Relaxed surfaces of Mg2RhSi (P63/mmc)

Miller indices refer to the conventional cell with roughly a = 4.2 Å, c = 8.4 Å. A slab's termination, or an adsorbate's site, needn't be the most stable one. Unless it was free, the lattice is the bulk crystal's, which may come from another functional.

A (0001) slab (4 Mg, 2 Rh and 2 Si atoms), relaxed in RPBE:
8
Lattice="4.2241 0 0 -2.1121 3.6582 0 0 0 21.8025" pbc="T T F"
Mg 2.112 1.219 7.263
Si 0 0 8.643
Rh 0 2.439 8.681
Mg 2.112 1.219 10.152
Mg 0 2.439 11.651
Rh 2.112 1.219 13.122
Si 0 0 13.16
Mg 0 2.439 14.539

A (0001) slab with CO added as an adsorbate (1 C, 12 Mg, 1 O, 6 Rh and 6 Si atoms), relaxed in RPBE with the first 12 atoms held:
26
Lattice="0 7.3164 0 -6.3362 3.6582 0 0 0 21.8025" pbc="T T F"
Mg -2.112 1.219 6.013
Mg -4.224 4.878 6.013
Mg 0 4.878 6.013
Si 0 0 7.393
Rh -4.224 2.439 7.431
Rh 0 2.439 7.431
Si -2.112 3.658 7.393
Rh -2.112 6.097 7.431
Si -4.224 7.316 7.393
Mg -2.112 1.219 8.902
Mg -4.224 4.878 8.902
Mg 0 4.878 8.902
Mg -4.224 2.439 10.425
Mg 0 2.439 10.409
Mg -2.112 6.097 10.409
Rh -2.117 1.223 11.865
Si -6.334 3.657 11.917
Si -2.114 3.657 11.916
Rh -4.224 4.872 11.865
Si -4.224 7.318 11.916
Rh -6.331 8.539 11.865
Mg 0 2.439 13.292
Mg -2.112 6.097 13.292
Mg -4.224 2.438 13.361
C -4.24 2.448 15.601
O -4.254 2.456 16.754

A (0001) slab with CO added as an adsorbate (1 C, 12 Mg, 1 O, 6 Rh and 6 Si atoms), relaxed in RPBE with the first 12 atoms held:
26
Lattice="0 7.3164 0 -6.3362 3.6582 0 0 0 21.8025" pbc="T T F"
Mg -2.112 1.219 6.013
Mg -4.224 4.878 6.013
Mg 0 4.878 6.013
Si 0 0 7.393
Rh -4.224 2.439 7.431
Rh 0 2.439 7.431
Si -2.112 3.658 7.393
Rh -2.112 6.097 7.431
Si -4.224 7.316 7.393
Mg -2.112 1.219 8.902
Mg -4.224 4.878 8.902
Mg 0 4.878 8.902
Mg -4.224 2.442 10.389
Mg -6.334 6.096 10.389
Mg -2.115 6.096 10.389
Rh -2.112 1.219 11.835
Si -2.098 3.65 11.823
Rh 0 4.878 11.835
Si -4.224 7.333 11.823
Si -0.014 7.308 11.823
Rh -4.224 4.878 12.348
Mg -0.14 2.519 13.267
Mg -1.972 6.178 13.267
Mg -4.224 9.594 13.267
C -4.224 4.878 14.211
O -4.224 4.878 15.408
